Relaxed structures from a DFT study of a single Cu adatom on Cu(111) with a quarter monolayer of S

They can include metastable forms and reference structures, such as a clean host or a free molecule. Learned potentials proposed many of the starting structures, and made any amorphous part.

A clean slab (Cu64S4), relaxed in r2SCAN+rVV10 with the first 32 atoms held:
68
Lattice="10.0709 0 0 5.0354 8.7217 0 0 0 23.3" pbc="T T F"
Cu 1.259 0.727 2
Cu 3.777 0.727 2
Cu 6.294 0.727 2
Cu 8.812 0.727 2
Cu 2.518 2.907 2
Cu 5.035 2.907 2
Cu 7.553 2.907 2
Cu 10.071 2.907 2
Cu 3.777 5.088 2
Cu 6.294 5.088 2
Cu 8.812 5.088 2
Cu 11.33 5.088 2
Cu 5.035 7.268 2
Cu 7.553 7.268 2
Cu 10.071 7.268 2
Cu 12.589 7.268 2
Cu 2.518 1.454 4.056
Cu 5.035 1.454 4.056
Cu 7.553 1.454 4.056
Cu 10.071 1.454 4.056
Cu 3.777 3.634 4.056
Cu 6.294 3.634 4.056
Cu 8.812 3.634 4.056
Cu 11.33 3.634 4.056
Cu 5.035 5.814 4.056
Cu 7.553 5.814 4.056
Cu 10.071 5.814 4.056
Cu 12.589 5.814 4.056
Cu 6.294 7.995 4.056
Cu 8.812 7.995 4.056
Cu 11.33 7.995 4.056
Cu 13.848 7.995 4.056
Cu 0 0 6.132
Cu 2.518 0 6.088
Cu 5.035 0 6.132
Cu 7.553 0 6.088
Cu 1.259 2.18 6.088
Cu 3.777 2.18 6.088
Cu 6.294 2.18 6.088
Cu 8.812 2.18 6.088
Cu 2.518 4.361 6.132
Cu 5.035 4.361 6.088
Cu 7.553 4.361 6.132
Cu 10.071 4.361 6.088
Cu 3.777 6.541 6.088
Cu 6.294 6.541 6.088
Cu 8.812 6.541 6.088
Cu 11.33 6.541 6.088
Cu 5.035 2.907 8.104
Cu 10.071 2.907 8.104
Cu 7.553 7.268 8.104
Cu 12.589 7.268 8.104
Cu 1.225 0.707 8.16
Cu 3.81 0.707 8.16
Cu 6.261 0.707 8.16
Cu 8.846 0.707 8.16
Cu 2.518 2.946 8.16
Cu 7.553 2.946 8.16
Cu 3.743 5.068 8.16
Cu 6.328 5.068 8.16
Cu 8.778 5.068 8.16
Cu 11.363 5.068 8.16
Cu 5.035 7.307 8.16
Cu 10.071 7.307 8.16
S 2.518 1.454 9.77
S 7.553 1.454 9.77
S 5.035 5.814 9.77
S 10.071 5.814 9.77

A clean slab (Cu64S4), relaxed in PBEsol with the first 32 atoms held:
68
Lattice="10.08 0 0 5.04 8.7295 0 0 0 23.321" pbc="T T F"
Cu 1.26 0.727 2.002
Cu 3.78 0.727 2.002
Cu 6.3 0.727 2.002
Cu 8.82 0.727 2.002
Cu 2.52 2.91 2.002
Cu 5.04 2.91 2.002
Cu 7.56 2.91 2.002
Cu 10.08 2.91 2.002
Cu 3.78 5.092 2.002
Cu 6.3 5.092 2.002
Cu 8.82 5.092 2.002
Cu 11.34 5.092 2.002
Cu 5.04 7.274 2.002
Cu 7.56 7.274 2.002
Cu 10.08 7.274 2.002
Cu 12.6 7.274 2.002
Cu 2.52 1.455 4.059
Cu 5.04 1.455 4.059
Cu 7.56 1.455 4.059
Cu 10.08 1.455 4.059
Cu 3.78 3.637 4.059
Cu 6.3 3.637 4.059
Cu 8.82 3.637 4.059
Cu 11.34 3.637 4.059
Cu 5.04 5.82 4.059
Cu 7.56 5.82 4.059
Cu 10.08 5.82 4.059
Cu 12.6 5.82 4.059
Cu 6.3 8.002 4.059
Cu 8.82 8.002 4.059
Cu 11.34 8.002 4.059
Cu 13.86 8.002 4.059
Cu 0 0 6.134
Cu 2.52 0 6.092
Cu 5.04 0 6.134
Cu 7.56 0 6.092
Cu 1.26 2.182 6.092
Cu 3.78 2.182 6.092
Cu 6.3 2.182 6.092
Cu 8.82 2.182 6.092
Cu 2.52 4.365 6.134
Cu 5.04 4.365 6.092
Cu 7.56 4.365 6.134
Cu 10.08 4.365 6.092
Cu 3.78 6.547 6.092
Cu 6.3 6.547 6.092
Cu 8.82 6.547 6.092
Cu 11.34 6.547 6.092
Cu 5.04 2.91 8.109
Cu 10.08 2.91 8.109
Cu 7.56 7.274 8.109
Cu 12.6 7.274 8.109
Cu 1.226 0.708 8.164
Cu 3.814 0.708 8.164
Cu 6.266 0.708 8.164
Cu 8.854 0.708 8.164
Cu 2.52 2.949 8.164
Cu 7.56 2.949 8.164
Cu 3.746 5.073 8.164
Cu 6.334 5.073 8.164
Cu 8.786 5.073 8.164
Cu 11.374 5.073 8.164
Cu 5.04 7.313 8.164
Cu 10.08 7.313 8.164
S 2.52 1.455 9.76
S 7.56 1.455 9.76
S 5.04 5.82 9.76
S 10.08 5.82 9.76

A clean slab (Cu64S4), relaxed in RPBE with the first 32 atoms held:
68
Lattice="10.3891 0 0 5.1946 8.9972 0 0 0 24.0363" pbc="T T F"
Cu 1.299 0.75 2.063
Cu 3.896 0.75 2.063
Cu 6.493 0.75 2.063
Cu 9.091 0.75 2.063
Cu 2.597 2.999 2.063
Cu 5.195 2.999 2.063
Cu 7.792 2.999 2.063
Cu 10.389 2.999 2.063
Cu 3.896 5.248 2.063
Cu 6.493 5.248 2.063
Cu 9.091 5.248 2.063
Cu 11.688 5.248 2.063
Cu 5.195 7.498 2.063
Cu 7.792 7.498 2.063
Cu 10.389 7.498 2.063
Cu 12.986 7.498 2.063
Cu 2.597 1.5 4.184
Cu 5.195 1.5 4.184
Cu 7.792 1.5 4.184
Cu 10.389 1.5 4.184
Cu 3.896 3.749 4.184
Cu 6.493 3.749 4.184
Cu 9.091 3.749 4.184
Cu 11.688 3.749 4.184
Cu 5.195 5.998 4.184
Cu 7.792 5.998 4.184
Cu 10.389 5.998 4.184
Cu 12.986 5.998 4.184
Cu 6.493 8.247 4.184
Cu 9.091 8.247 4.184
Cu 11.688 8.247 4.184
Cu 14.285 8.247 4.184
Cu 0 0 6.334
Cu 2.597 0.003 6.271
Cu 5.195 0 6.334
Cu 7.792 0.003 6.271
Cu 1.301 2.248 6.271
Cu 3.893 2.248 6.271
Cu 6.496 2.248 6.271
Cu 9.088 2.248 6.271
Cu 2.597 4.499 6.334
Cu 5.195 4.501 6.271
Cu 7.792 4.499 6.334
Cu 10.389 4.501 6.271
Cu 3.898 6.747 6.271
Cu 6.491 6.747 6.271
Cu 9.093 6.747 6.271
Cu 11.685 6.747 6.271
Cu 5.195 2.999 8.324
Cu 10.389 2.999 8.324
Cu 7.792 7.498 8.324
Cu 12.986 7.498 8.324
Cu 1.264 0.73 8.421
Cu 3.931 0.73 8.421
Cu 6.459 0.73 8.421
Cu 9.125 0.73 8.421
Cu 2.597 3.039 8.421
Cu 7.792 3.039 8.421
Cu 3.861 5.228 8.421
Cu 6.528 5.228 8.421
Cu 9.056 5.228 8.421
Cu 11.723 5.228 8.421
Cu 5.195 7.538 8.421
Cu 10.389 7.538 8.421
S 2.597 1.5 10.033
S 7.792 1.5 10.033
S 5.195 5.998 10.033
S 10.389 5.998 10.033
